Relaxed crystal structures

Y2Os2O7 (Fd-3m), relaxed in r2SCAN:
{"group": "Fd-3m", "origin": 2, "cell": {"a": 10.188}, "sites": [["Y", "16d", 0.5, 0.5, 0.5], ["Os", "16c", 0, 0, 0], ["O", "48f", 0.3379, 0.125, 0.125], ["O", "8b", 0.375, 0.375, 0.375]]}

Ba2HfOsO6 (Fm-3m), relaxed in r2SCAN:
{"group": "Fm-3m", "cell": {"a": 8.187}, "sites": [["Ba", "8c", 0.25, 0.25, 0.25], ["Hf", "4b", 0.5, 0.5, 0.5], ["Os", "4a", 0, 0, 0], ["O", "24e", 0.2461, 0, 0]]}

Sr7Y5Os4O24 (P1), relaxed in r2SCAN:
{"group": "P1", "cell": {"a": 8.186, "b": 8.162, "c": 8.167, "alpha": 90.48, "beta": 90.19, "gamma": 90.95}, "sites": [["Y", "1a", 0, 0, 0], ["Y", "1a", 0.4994, 0.4992, -0.0067], ["Y", "1a", -0.0048, 0.5038, 0.4934], ["Y", "1a", 0.4969, -0.0007, 0.4964], ["Y", "1a", 0.2089, 0.2702, 0.7475], ["Os", "1a", 0.0006, 0.0041, 0.5012], ["Os", "1a", 0.4937, 0.4948, 0.497], ["Os", "1a", 0.001, 0.4997, -0.0071], ["Os", "1a", 0.4987, 0.0026, -0.0058], ["Sr", "1a", 0.7266, 0.7691, 0.7464], ["Sr", "1a", 0.7677, 0.7362, 0.2456], ["Sr", "1a", 0.2746, 0.2371, 0.2442], ["Sr", "1a", 0.7311, 0.2712, 0.7454], ["Sr", "1a", 0.234, 0.7769, 0.7463], ["Sr", "1a", 0.2649, 0.7208, 0.2457], ["Sr", "1a", 0.7607, 0.2262, 0.2474], ["O", "1a", 0.2581, 0.4573, 0.4587], ["O", "1a", 0.7647, 0.9676, 0.4592], ["O", "1a", 0.7307, 0.5335, 0.5397], ["O", "1a", 0.2362, 0.0561, 0.5544], ["O", "1a", 0.5431, 0.2357, 0.0335], ["O", "1a", 0.0395, 0.7347, 0.031], ["O", "1a", 0.4577, 0.7657, 0.9588], ["O", "1a", 0.973, 0.2639, 0.9432], ["O", "1a", 0.0409, 0.7712, 0.4576], ["O", "1a", 0.5381, 0.2641, 0.4525], ["O", "1a", 0.9707, 0.2383, 0.5536], ["O", "1a", 0.4566, 0.7303, 0.5378], ["O", "1a", 0.2349, 0.4556, 0.0309], ["O", "1a", 0.7326, 0.9613, 0.039], ["O", "1a", 0.7655, 0.5373, 0.9492], ["O", "1a", 0.2653, 0.0605, 0.9404], ["O", "1a", 0.0288, 0.0526, 0.265], ["O", "1a", 0.525, 0.5431, 0.2619], ["O", "1a", 0.9714, 0.9534, 0.7348], ["O", "1a", 0.4474, 0.4292, 0.7306], ["O", "1a", 0.951, 0.4729, 0.2276], ["O", "1a", 0.4453, 0.9731, 0.2299], ["O", "1a", 0.0601, 0.519, 0.7574], ["O", "1a", 0.5497, 0.0238, 0.7606]]}

Ca3La3Os2O12 (P1), relaxed in r2SCAN:
{"group": "P1", "cell": {"a": 5.684, "b": 5.877, "c": 8.129, "alpha": 88.45, "beta": 90.32, "gamma": 89.77}, "sites": [["Ca", "1a", 0, 0, 0], ["Ca", "1a", 0.4992, 0.4919, 0.5139], ["Ca", "1a", 0.4855, 0.0496, 0.7468], ["La", "1a", 0.5145, 0.9416, 0.2644], ["La", "1a", 0.0146, 0.5631, 0.7503], ["La", "1a", 0.985, 0.431, 0.2642], ["Os", "1a", -0.0001, -0.0056, 0.5092], ["Os", "1a", 0.5002, 0.4975, 0.0063], ["O", "1a", 0.7089, 0.1788, 0.4542], ["O", "1a", 0.2936, 0.8154, 0.5575], ["O", "1a", 0.7822, 0.6797, 0.0586], ["O", "1a", 0.2152, 0.3212, 0.9625], ["O", "1a", 0.8214, 0.7071, 0.4496], ["O", "1a", 0.1737, 0.2819, 0.5656], ["O", "1a", 0.6832, 0.2227, 0.078], ["O", "1a", 0.326, 0.777, 0.9405], ["O", "1a", 0.1061, 0.0261, 0.2712], ["O", "1a", 0.8821, 0.9595, 0.7392], ["O", "1a", 0.3969, 0.5347, 0.2387], ["O", "1a", 0.6069, 0.4461, 0.7817]]}

Ca7La5Os4O24 (P1), relaxed in r2SCAN:
{"group": "P1", "cell": {"a": 8.162, "b": 8.14, "c": 8.109, "alpha": 90.78, "beta": 89.61, "gamma": 92.17}, "sites": [["Ca", "1a", 0, 0, 0], ["Ca", "1a", 0.5065, 0.506, 0.003], ["Ca", "1a", 0.0043, 0.5022, 0.4939], ["Ca", "1a", 0.5101, -0.0025, 0.4958], ["La", "1a", 0.215, 0.2772, 0.7549], ["Os", "1a", 0.0045, -0.0009, 0.4973], ["Os", "1a", 0.507, 0.5037, 0.4999], ["Os", "1a", 0.0042, 0.5019, 0.0004], ["Os", "1a", 0.5066, 0.0013, 0.0009], ["Ca", "1a", 0.7178, 0.7706, 0.7476], ["La", "1a", 0.7983, 0.7218, 0.2401], ["La", "1a", 0.2886, 0.234, 0.2511], ["La", "1a", 0.736, 0.289, 0.7539], ["La", "1a", 0.2345, 0.7844, 0.7533], ["Ca", "1a", 0.2762, 0.7184, 0.2402], ["Ca", "1a", 0.7753, 0.2125, 0.2452], ["O", "1a", 0.2728, 0.4479, 0.4572], ["O", "1a", 0.7756, 0.9509, 0.4432], ["O", "1a", 0.7379, 0.5544, 0.55], ["O", "1a", 0.2387, 0.0502, 0.5514], ["O", "1a", 0.5562, 0.2351, 0.0513], ["O", "1a", 0.0635, 0.738, 0.0499], ["O", "1a", 0.4545, 0.7697, 0.949], ["O", "1a", 0.9524, 0.2633, 0.9442], ["O", "1a", 0.0592, 0.7741, 0.43], ["O", "1a", 0.5588, 0.2748, 0.4377], ["O", "1a", 0.9589, 0.2292, 0.5663], ["O", "1a", 0.456, 0.7294, 0.5662], ["O", "1a", 0.2374, 0.4466, 0.0577], ["O", "1a", 0.7305, 0.9496, 0.0615], ["O", "1a", 0.7734, 0.5572, 0.9374], ["O", "1a", 0.2765, 0.0537, 0.9404], ["O", "1a", 0.0354, 0.0787, 0.27], ["O", "1a", 0.5331, 0.5797, 0.2724], ["O", "1a", 0.9708, 0.9247, 0.7261], ["O", "1a", 0.4722, 0.4297, 0.7316], ["O", "1a", 0.9299, 0.4574, 0.2313], ["O", "1a", 0.4268, 0.9694, 0.2279], ["O", "1a", 0.0757, 0.5374, 0.7629], ["O", "1a", 0.5797, 0.0325, 0.7697]]}

Ca7Y5Os4O24 (P1), relaxed in r2SCAN:
{"group": "P1", "cell": {"a": 8.024, "b": 7.995, "c": 7.995, "alpha": 90.56, "beta": 90.22, "gamma": 92.36}, "sites": [["Y", "1a", 0, 0, 0], ["Y", "1a", 0.5032, 0.5035, -0.0021], ["Y", "1a", -0.0027, 0.5056, 0.4929], ["Y", "1a", 0.501, 0.0005, 0.4961], ["Y", "1a", 0.2086, 0.2746, 0.7461], ["Os", "1a", 0.0015, 0.0027, 0.4978], ["Os", "1a", 0.4985, 0.5002, 0.4978], ["Os", "1a", 0.0015, 0.502, -0.0047], ["Os", "1a", 0.5011, 0.0037, -0.0039], ["Ca", "1a", 0.7155, 0.7748, 0.7464], ["Ca", "1a", 0.7848, 0.7317, 0.2469], ["Ca", "1a", 0.2874, 0.2323, 0.2462], ["Ca", "1a", 0.7295, 0.2889, 0.7478], ["Ca", "1a", 0.2312, 0.7893, 0.7489], ["Ca", "1a", 0.2725, 0.7154, 0.2436], ["Ca", "1a", 0.7683, 0.2134, 0.2465], ["O", "1a", 0.2606, 0.4443, 0.4481], ["O", "1a", 0.7653, 0.9532, 0.4431], ["O", "1a", 0.7355, 0.5523, 0.5531], ["O", "1a", 0.2394, 0.0601, 0.5581], ["O", "1a", 0.5557, 0.2394, 0.05], ["O", "1a", 0.0534, 0.7373, 0.0504], ["O", "1a", 0.4471, 0.767, 0.9442], ["O", "1a", 0.9589, 0.2644, 0.932], ["O", "1a", 0.0549, 0.7737, 0.4329], ["O", "1a", 0.5549, 0.2703, 0.4365], ["O", "1a", 0.957, 0.2358, 0.5674], ["O", "1a", 0.4456, 0.7312, 0.5596], ["O", "1a", 0.2343, 0.4453, 0.0517], ["O", "1a", 0.7316, 0.949, 0.0578], ["O", "1a", 0.7698, 0.5545, 0.9335], ["O", "1a", 0.2684, 0.0654, 0.9317], ["O", "1a", 0.0327, 0.0826, 0.2652], ["O", "1a", 0.5312, 0.5777, 0.2658], ["O", "1a", 0.9705, 0.9244, 0.7311], ["O", "1a", 0.4589, 0.4155, 0.7318], ["O", "1a", 0.9226, 0.4677, 0.2271], ["O", "1a", 0.4215, 0.9705, 0.2292], ["O", "1a", 0.0834, 0.5324, 0.7601], ["O", "1a", 0.5779, 0.0347, 0.7631]]}

Sr7La5Os4O24 (P1), relaxed in r2SCAN:
{"group": "P1", "cell": {"a": 8.383, "b": 8.384, "c": 8.413, "alpha": 90.37, "beta": 91.49, "gamma": 90.8}, "sites": [["La", "1a", 0, 0, 0], ["La", "1a", 0.5054, -0.0029, 0.5059], ["La", "1a", 0.5065, 0.4915, -0.0028], ["La", "1a", -0.0005, 0.493, 0.5017], ["La", "1a", 0.2708, 0.7459, 0.2182], ["Os", "1a", 0.0048, 0.4977, 0.0019], ["Os", "1a", 0.5001, 0.4969, 0.4987], ["Os", "1a", 0.5014, -0.0073, 0.0041], ["Os", "1a", 0.0046, -0.0058, 0.5005], ["Sr", "1a", 0.7731, 0.7463, 0.7207], ["Sr", "1a", 0.7361, 0.2442, 0.7816], ["Sr", "1a", 0.2367, 0.2434, 0.2825], ["Sr", "1a", 0.2823, 0.7456, 0.7334], ["Sr", "1a", 0.7841, 0.7466, 0.2345], ["Sr", "1a", 0.7192, 0.244, 0.2692], ["Sr", "1a", 0.2218, 0.2459, 0.7654], ["O", "1a", 0.4556, 0.4525, 0.2694], ["O", "1a", 0.9625, 0.4505, 0.7744], ["O", "1a", 0.5432, 0.5453, 0.7269], ["O", "1a", 0.053, 0.5495, 0.2312], ["O", "1a", 0.2321, 0.0407, 0.5467], ["O", "1a", 0.7288, 0.0403, 0.047], ["O", "1a", 0.7764, 0.9493, 0.4557], ["O", "1a", 0.2725, 0.9397, 0.9667], ["O", "1a", 0.7821, 0.4404, 0.0485], ["O", "1a", 0.2764, 0.4424, 0.5459], ["O", "1a", 0.2303, 0.5584, 0.9631], ["O", "1a", 0.7242, 0.5515, 0.4535], ["O", "1a", 0.4537, 0.0425, 0.2304], ["O", "1a", 0.9565, 0.0477, 0.7246], ["O", "1a", 0.5478, 0.9394, 0.779], ["O", "1a", 0.0587, 0.9377, 0.2747], ["O", "1a", 0.0705, 0.2728, 0.0303], ["O", "1a", 0.5643, 0.2729, 0.5308], ["O", "1a", 0.9407, 0.7233, 0.9732], ["O", "1a", 0.4299, 0.7229, 0.4619], ["O", "1a", 0.471, 0.2173, 0.9391], ["O", "1a", 0.9731, 0.2193, 0.435], ["O", "1a", 0.5287, 0.7656, 0.0714], ["O", "1a", 0.0334, 0.7681, 0.5616]]}

Ba2HfOsO6 (Fm-3m), relaxed in PBEsol:
{"group": "Fm-3m", "cell": {"a": 8.137}, "sites": [["Ba", "8c", 0.25, 0.25, 0.25], ["Hf", "4b", 0.5, 0.5, 0.5], ["Os", "4a", 0, 0, 0], ["O", "24e", 0.2456, 0, 0]]}

La2OsO5 (I4/m), relaxed in PBEsol:
{"group": "I4/m", "cell": {"a": 8.898, "c": 5.961}, "sites": [["La", "8h", 0.3955, 0.1825, 0], ["Os", "4e", 0, 0, 0.183], ["O", "16i", 0.1877, 0.0945, 0.2582], ["O", "4d", 0, 0.5, 0.25]]}

Ca5Y4Os3O18 (Pc), relaxed in r2SCAN:
{"group": "Pn", "cell": {"a": 7.989, "b": 5.788, "c": 16.624, "beta": 90.99}, "sites": [["Y", "2a", 0, 0.7511, 0], ["Y", "2a", -0.0043, 0.7453, 0.3394], ["Y", "2a", -0.0115, 0.7455, 0.6705], ["Y", "2a", 0.7569, 0.8184, 0.1635], ["Os", "2a", 0.4989, 0.7517, 0.0048], ["Os", "2a", 0.4929, 0.7486, 0.3349], ["Os", "2a", 0.4922, 0.75, 0.6707], ["Ca", "2a", 0.7406, 0.8049, 0.4981], ["Ca", "2a", 0.7388, 0.8107, 0.8299], ["Ca", "2a", 0.2324, 0.6919, 0.175], ["Ca", "2a", 0.2493, 0.6888, 0.5114], ["Ca", "2a", 0.2514, 0.6968, 0.8407], ["O", "2a", 0.4341, 0.9356, 0.2402], ["O", "2a", 0.4384, 0.9404, 0.5738], ["O", "2a", 0.4426, 0.9393, 0.9102], ["O", "2a", 0.5637, 0.5703, 0.1018], ["O", "2a", 0.5549, 0.5615, 0.4298], ["O", "2a", 0.539, 0.5719, 0.7693], ["O", "2a", 0.4241, 0.4679, 0.2769], ["O", "2a", 0.4369, 0.447, 0.6113], ["O", "2a", 0.4339, 0.4671, 0.9474], ["O", "2a", 0.5699, 0.0275, 0.0674], ["O", "2a", 0.5629, 0.0286, 0.3943], ["O", "2a", 0.5397, 0.0494, 0.73], ["O", "2a", 0.2679, 0.7994, 0.0412], ["O", "2a", 0.2646, 0.7943, 0.3746], ["O", "2a", 0.254, 0.8047, 0.7076], ["O", "2a", 0.7253, 0.701, 0.2933], ["O", "2a", 0.7264, 0.7028, 0.6318], ["O", "2a", 0.7295, 0.7058, 0.9661]]}

Ba2CaOsO6 (Fm-3m), relaxed in PBEsol:
{"group": "Fm-3m", "cell": {"a": 8.305}, "sites": [["Ba", "8c", 0.25, 0.25, 0.25], ["Ca", "4b", 0.5, 0.5, 0.5], ["Os", "4a", 0, 0, 0], ["O", "24e", 0.2304, 0, 0]]}

La7Mn5Os4O24 (P1), relaxed in r2SCAN:
{"group": "P1", "cell": {"a": 7.991, "b": 7.92, "c": 7.945, "alpha": 89.64, "beta": 90.53, "gamma": 90.24}, "sites": [["Mn", "1a", 0, 0, 0], ["Mn", "1a", 0.4897, 0.4897, 0.0004], ["Mn", "1a", 0.0038, 0.4831, 0.5139], ["Mn", "1a", 0.4915, -0.0034, 0.5064], ["Mn", "1a", 0.2476, 0.2542, 0.7453], ["Os", "1a", -0.0031, -0.0043, 0.5092], ["Os", "1a", 0.4938, 0.4911, 0.5066], ["Os", "1a", 0.0015, 0.4856, 0.0009], ["Os", "1a", 0.4908, -0.0031, 0.0029], ["La", "1a", 0.7061, 0.7699, 0.7594], ["La", "1a", 0.7727, 0.7237, 0.2601], ["La", "1a", 0.2786, 0.2185, 0.2522], ["La", "1a", 0.7267, 0.2746, 0.7509], ["La", "1a", 0.216, 0.7784, 0.7505], ["La", "1a", 0.2622, 0.7082, 0.2596], ["La", "1a", 0.7701, 0.21, 0.2583], ["O", "1a", 0.2518, 0.4478, 0.4492], ["O", "1a", 0.751, 0.9406, 0.4638], ["O", "1a", 0.7421, 0.5414, 0.5563], ["O", "1a", 0.2362, 0.0635, 0.5593], ["O", "1a", 0.5442, 0.2399, 0.0527], ["O", "1a", 0.0418, 0.7332, 0.0345], ["O", "1a", 0.4417, 0.7483, 0.9564], ["O", "1a", 0.9373, 0.2485, 0.9822], ["O", "1a", 0.046, 0.7455, 0.4735], ["O", "1a", 0.5397, 0.2491, 0.4479], ["O", "1a", 0.9316, 0.2367, 0.5355], ["O", "1a", 0.4461, 0.7375, 0.5605], ["O", "1a", 0.2379, 0.4548, 0.0674], ["O", "1a", 0.7351, 0.9475, 0.0577], ["O", "1a", 0.758, 0.5367, 0.9506], ["O", "1a", 0.2519, 0.0579, 0.9361], ["O", "1a", 0.0404, 0.0277, 0.2594], ["O", "1a", 0.5337, 0.5493, 0.2604], ["O", "1a", 0.9463, 0.9491, 0.7526], ["O", "1a", 0.4481, 0.4216, 0.747], ["O", "1a", 0.9434, 0.4678, 0.246], ["O", "1a", 0.4407, 0.9519, 0.2502], ["O", "1a", 0.076, 0.4862, 0.767], ["O", "1a", 0.5486, 0.0344, 0.7587]]}

Ca7Y5Os4O24 (P1), relaxed in r2SCANh:
{"group": "P1", "cell": {"a": 8.018, "b": 7.988, "c": 7.967, "alpha": 90.89, "beta": 90.25, "gamma": 92.37}, "sites": [["Y", "1a", 0, 0, 0], ["Y", "1a", 0.5036, 0.5038, -0.0026], ["Y", "1a", -0.0025, 0.5059, 0.4922], ["Y", "1a", 0.5009, 0.0011, 0.4962], ["Y", "1a", 0.2055, 0.2797, 0.7554], ["Os", "1a", 0.0018, 0.0033, 0.498], ["Os", "1a", 0.499, 0.5009, 0.4972], ["Os", "1a", 0.0018, 0.5017, -0.0055], ["Os", "1a", 0.5011, 0.0039, -0.0036], ["Ca", "1a", 0.7152, 0.7723, 0.748], ["Ca", "1a", 0.7892, 0.7272, 0.2368], ["Ca", "1a", 0.2874, 0.2351, 0.2443], ["Ca", "1a", 0.7328, 0.292, 0.7523], ["Ca", "1a", 0.2303, 0.7872, 0.7501], ["Ca", "1a", 0.269, 0.7132, 0.2384], ["Ca", "1a", 0.7695, 0.2168, 0.245], ["O", "1a", 0.2633, 0.4506, 0.4438], ["O", "1a", 0.7676, 0.9543, 0.4422], ["O", "1a", 0.7335, 0.5476, 0.5561], ["O", "1a", 0.2375, 0.0601, 0.5604], ["O", "1a", 0.5556, 0.2388, 0.0494], ["O", "1a", 0.0548, 0.7406, 0.0467], ["O", "1a", 0.447, 0.7681, 0.9451], ["O", "1a", 0.9567, 0.2606, 0.9346], ["O", "1a", 0.0549, 0.7748, 0.4316], ["O", "1a", 0.5515, 0.2705, 0.4329], ["O", "1a", 0.9584, 0.236, 0.569], ["O", "1a", 0.4497, 0.732, 0.5629], ["O", "1a", 0.2396, 0.4398, 0.0455], ["O", "1a", 0.7297, 0.9506, 0.058], ["O", "1a", 0.7647, 0.5596, 0.938], ["O", "1a", 0.2701, 0.0634, 0.9329], ["O", "1a", 0.0338, 0.0826, 0.2679], ["O", "1a", 0.5323, 0.5798, 0.2684], ["O", "1a", 0.9696, 0.9246, 0.7285], ["O", "1a", 0.4586, 0.4155, 0.7283], ["O", "1a", 0.9225, 0.4662, 0.2297], ["O", "1a", 0.4209, 0.9714, 0.2276], ["O", "1a", 0.084, 0.5337, 0.7567], ["O", "1a", 0.5781, 0.0347, 0.7652]]}
